Relaxed surfaces of Ag3SbTe4 (C2/m)

Miller indices refer to the conventional cell with roughly a = 11.8 Å, b = 8.5 Å, c = 4.3 Å, beta = 91.0°. A slab's termination, or an adsorbate's site, needn't be the most stable one. Unless it was free, the lattice is the bulk crystal's, which may come from another functional.

A (110) slab (12 Ag, 4 Sb and 16 Te atoms), relaxed in r2SCAN+rVV10:
32
Lattice="8.3443 0 0 -4.0513 7.3681 0 0 0 28.0227" pbc="T T F"
Te -2.071 4.775 8.245
Ag -0.627 7.03 8.382
Te 2.159 6.096 8.823
Ag -3.437 6.989 8.842
Te 0.157 2.315 8.892
Te 3.883 2.264 8.863
Sb 6.153 1.221 10.463
Ag 4.196 4.766 10.504
Sb 0.053 4.82 10.629
Ag 2.061 1.252 10.701
Te 4.016 0.011 12.325
Te 0.06 0.152 12.334
Te 6.145 3.696 12.32
Te 2.248 3.941 12.466
Ag -0.017 2.401 13.93
Ag 4.192 2.439 14.023
Ag -2.076 6.125 13.999
Ag 2.134 6.163 14.093
Te -0.132 4.623 15.557
Te 6.108 1.044 15.689
Te 2.151 1.184 15.698
Te 4.315 4.868 15.702
Ag 0.056 7.311 17.322
Sb 2.063 3.744 17.394
Ag -2.08 3.798 17.518
Sb -4.036 7.343 17.559
Te 1.959 6.249 19.13
Ag 5.553 1.574 19.18
Te -0.042 2.467 19.2
Te -1.767 6.3 19.159
Ag 2.743 1.534 19.64
Te 4.187 3.788 19.777

A (021) slab (12 Ag, 4 Sb and 16 Te atoms), relaxed in r2SCAN+rVV10:
32
Lattice="8.3443 0 0 0.136 8.4073 0 0 0 23.7503" pbc="T T F"
Te 8.448 8.125 7.234
Te 4.123 4.251 7.288
Sb 2.092 2.018 7.443
Te 8.153 4.053 7.523
Ag 6.291 6.213 7.457
Ag 6.243 2.013 7.612
Ag 2.101 6.176 7.554
Te 4.458 8.375 7.6
Ag 4.163 4.047 10.142
Te 1.977 2.076 10.297
Ag 8.304 4.064 10.317
Sb 8.357 8.209 10.285
Ag 4.264 8.253 10.397
Te 6.281 6.013 10.454
Te 2.275 6.22 10.507
Te 6.044 1.926 10.623
Te 0.184 4.091 13.127
Te 4.089 8.204 13.243
Te 8.292 0.004 13.296
Ag 6.268 1.953 13.433
Ag 2.1 6.171 13.353
Te 4.251 3.941 13.453
Sb 6.351 6.215 13.466
Ag 2.065 1.97 13.608
Ag 8.33 4.004 16.138
Te 6.42 1.964 16.227
Te 1.906 6.049 16.15
Ag 4.263 8.248 16.196
Sb 4.136 3.999 16.308
Ag 8.418 8.211 16.294
Te 2.105 1.766 16.463
Te 6.261 6.299 16.516

A (100) slab (9 Ag, 3 Sb and 12 Te atoms), relaxed in r2SCAN+rVV10 with the first 8 atoms held:
24
Lattice="4.2638 0 0 0 8.3594 0 0 0 29.1459" pbc="T T F"
Ag 2.1 2.09 13.134
Te 0.251 4.18 13.075
Ag 2.1 6.27 13.134
Te 3.95 0 13.193
Ag 0 0 16.071
Te 2.132 2.017 16.071
Sb 0 4.18 16.071
Te 2.132 6.342 16.071
Te 0.209 0 7.204
Te 3.887 4.18 7.284
Ag 2.012 2.126 7.383
Ag 2.012 6.233 7.383
Sb 4.263 0 10.119
Ag 4.258 4.18 10.076
Te 2.124 2.163 10.311
Te 2.124 6.197 10.311
Te 0.281 0 19.024
Te 4.047 4.18 18.987
Ag 2.133 2.138 19.064
Ag 2.133 6.221 19.064
Sb 0.074 0 21.872
Ag 0.14 4.18 21.892
Te 2.262 2.203 22.004
Te 2.262 6.156 22.004

A (111) slab (18 Ag, 6 Sb and 24 Te atoms), relaxed in r2SCAN+rVV10 with the first 20 atoms held:
48
Lattice="8.4084 0 0 4.118 13.8196 0 0 0 25.2116" pbc="T T F"
Sb 4.137 3.762 10.804
Ag 8.341 3.762 10.804
Sb 6.196 10.672 10.804
Ag 10.4 10.672 10.804
Te 1.965 5.698 11.674
Te 4.024 12.608 11.674
Te 6.101 5.722 11.962
Te 8.16 12.632 11.962
Ag 2.01 0.615 12.606
Ag 6.214 0.615 12.606
Ag 4.069 7.525 12.606
Ag 8.273 7.525 12.606
Te 8.387 2.417 13.249
Te 10.446 9.327 13.249
Te 4.115 2.442 13.538
Te 6.174 9.351 13.538
Sb 1.943 4.377 14.408
Ag 6.147 4.377 14.408
Sb 4.002 11.287 14.408
Ag 8.206 11.287 14.408
Sb 6.265 3.207 7.239
Te 4.395 5.188 7.863
Ag 2.12 3.756 8.242
Te 6.418 12.111 8.208
Te 8.143 5.008 8.271
Te 10.483 11.854 8.306
Te 4.574 9.15 8.805
Ag 4.148 13.613 8.803
Ag 8.535 13.654 8.959
Ag 6.273 7.007 9.06
Te 2.231 1.38 9.48
Te 6.385 1.655 9.631
Te 8.298 8.706 10.06
Ag 2.669 7.886 10.151
Ag 5.469 7.163 15.061
Te 8.249 6.343 15.151
Te 10.161 13.394 15.581
Te 5.908 13.669 15.731
Ag 10.274 8.043 16.151
Ag 8.011 1.395 16.252
Ag 3.99 1.437 16.409
Te 3.565 5.9 16.407
Te 6.064 3.195 16.906
Te 8.403 10.042 16.94
Te 1.721 2.938 17.004
Ag 6.018 11.293 16.969
Te 3.744 9.861 17.349
Sb 10.282 11.842 17.973

A (11-1) slab (18 Ag, 6 Sb and 24 Te atoms), relaxed in r2SCAN+rVV10 with the first 20 atoms held:
48
Lattice="8.3443 0 0 -4.021 13.8481 0 0 0 25.2722" pbc="T T F"
Ag 2.147 0.662 10.824
Ag 6.319 0.662 10.824
Ag 0.136 7.586 10.824
Ag 4.308 7.586 10.824
Te 4.23 2.504 11.761
Te 2.22 9.428 11.761
Te 0.278 2.564 11.952
Te -1.732 9.488 11.952
Ag 2.215 4.455 12.636
Sb 6.387 4.455 12.636
Ag 0.204 11.379 12.636
Sb 4.376 11.379 12.636
Te 4.151 6.346 13.32
Te 2.14 13.27 13.32
Te 0.199 6.406 13.511
Te -1.812 13.33 13.511
Ag 0.121 1.324 14.448
Ag 4.293 1.324 14.448
Ag -1.89 8.248 14.448
Ag 2.283 8.248 14.448
Te 2.144 2.921 7.121
Ag 3.519 0.832 8.164
Te -0.007 8.836 8.226
Te 6.307 1.81 8.312
Te 4.39 8.748 8.337
Ag 0.693 1.06 8.431
Ag 0.087 3.822 9.003
Sb 2.157 10.445 9.026
Ag -2.019 10.607 9.029
Sb 4.248 3.878 9.137
Te -0.138 12.51 9.702
Te 6.503 5.721 9.878
Te 4.479 12.591 9.851
Te 2.019 5.622 10.08
Te 2.41 3.288 15.192
Te 6.27 3.189 15.394
Te 4.274 10.168 15.421
Te 0.546 10.248 15.57
Sb 0.182 5.032 16.135
Ag 2.427 12.152 16.243
Sb -1.749 12.313 16.247
Ag 4.342 5.088 16.269
Ag 3.736 7.85 16.841
Te 0.039 0.162 16.936
Te 4.436 0.074 17.046
Te -1.878 7.1 16.961
Ag 0.91 8.078 17.108
Te 2.285 5.989 18.151

A (201) slab (9 Ag, 3 Sb and 12 Te atoms), relaxed in r2SCAN+rVV10:
24
Lattice="8.3594 0 0 -4.1797 7.296 0 0 0 24.6993" pbc="T T F"
Te -2.334 6.227 7.37
Te 3.963 2.44 7.52
Sb -0.257 4.946 8.769
Ag 1.968 1.199 8.911
Ag 4.067 4.834 8.883
Ag 5.868 1.307 9.073
Te 8.1 0.107 10.123
Te 2.293 3.326 10.636
Te -2.007 3.72 10.671
Te 0.078 6.884 10.839
Sb 0 2.239 12.35
Ag 4.18 2.239 12.35
Ag -2.09 5.887 12.35
Ag 2.09 5.887 12.35
Te 4.101 4.89 13.86
Te 2.007 0.757 14.028
Te 6.067 1.152 14.063
Te 0.259 4.371 14.576
Ag 2.492 3.171 15.626
Ag 6.391 3.279 15.789
Ag 0.113 6.94 15.816
Sb 4.437 6.828 15.931
Te 4.396 2.037 17.179
Te -1.846 5.547 17.33

A (001) slab (18 Ag, 6 Sb and 24 Te atoms), relaxed in r2SCAN+rVV10 with the first 20 atoms held:
48
Lattice="7.21 0 0 -2.482 13.6229 0 0 0 27.1906" pbc="T T F"
Sb 4.75 3.379 11.464
Ag 2.327 6.785 11.464
Sb -0.096 10.191 11.464
Ag 4.691 13.596 11.464
Te -0.021 5.115 11.746
Te 2.343 11.926 11.746
Te 5.985 1.604 13.595
Ag 1.126 3.366 13.595
Te 3.478 5.128 13.595
Ag 5.913 6.772 13.595
Te 1.139 8.416 13.595
Ag 3.49 10.177 13.595
Te -1.368 11.939 13.595
Ag 1.067 13.583 13.595
Te 2.273 1.617 15.444
Te 4.637 8.429 15.444
Sb 4.713 3.353 15.727
Ag 2.29 6.758 15.727
Sb -0.133 10.164 15.727
Ag 4.654 13.57 15.727
Te 2.687 11.018 6.822
Sb 0.101 10.014 7.101
Te 0.018 5.536 7.549
Te 1.181 7.863 8.713
Ag 3.736 9.638 8.889
Te -0.811 11.962 8.945
Ag 3.601 12.457 9.055
Te 6.031 1.722 9.328
Ag 1.055 3.637 9.297
Ag 3.675 0.161 9.53
Te 3.521 5.106 9.454
Ag 5.809 6.766 9.505
Te 2.174 1.843 11.097
Te 4.576 8.525 11.151
Te -0.07 5.032 16.23
Te 2.38 11.74 16.241
Te -1.31 12.041 17.688
Ag 1.105 3.09 17.819
Te 0.902 8.231 17.759
Ag 1.045 13.552 17.844
Ag 3.825 10.103 17.943
Ag 5.807 6.719 17.976
Te 5.901 1.489 18.068
Te 3.435 4.972 18.095
Ag 3.187 7.571 19.019
Te 2.395 1.585 19.779
Sb 4.665 3.212 19.937
Te 5.364 8.79 19.856

A (20-1) slab (9 Ag, 3 Sb and 12 Te atoms), relaxed in r2SCAN+rVV10:
24
Lattice="8.3443 0 0 -4.157 7.2351 0 0 0 24.8048" pbc="T T F"
Te -0.12 2.262 7.317
Te -2.315 6.095 7.394
Sb -0.156 4.725 8.772
Ag 1.955 1.202 8.878
Ag 6.242 1.221 8.936
Ag 4.208 5.031 9.085
Te 2.35 3.53 10.364
Te 4.031 0.323 10.549
Te -1.964 3.626 10.67
Te 7.986 0.055 10.92
Ag -0.121 2.485 12.402
Ag 4.051 2.485 12.402
Sb -2.199 6.102 12.402
Ag 1.973 6.102 12.402
Te 0.116 4.914 13.884
Te 1.722 1.343 14.134
Te 4.071 4.647 14.256
Te 5.753 1.439 14.441
Ag -0.262 7.173 15.72
Ag 1.861 3.748 15.869
Ag 6.147 3.767 15.927
Sb -0.086 0.244 16.033
Te -2.084 6.109 17.411
Te -0.122 2.707 17.488
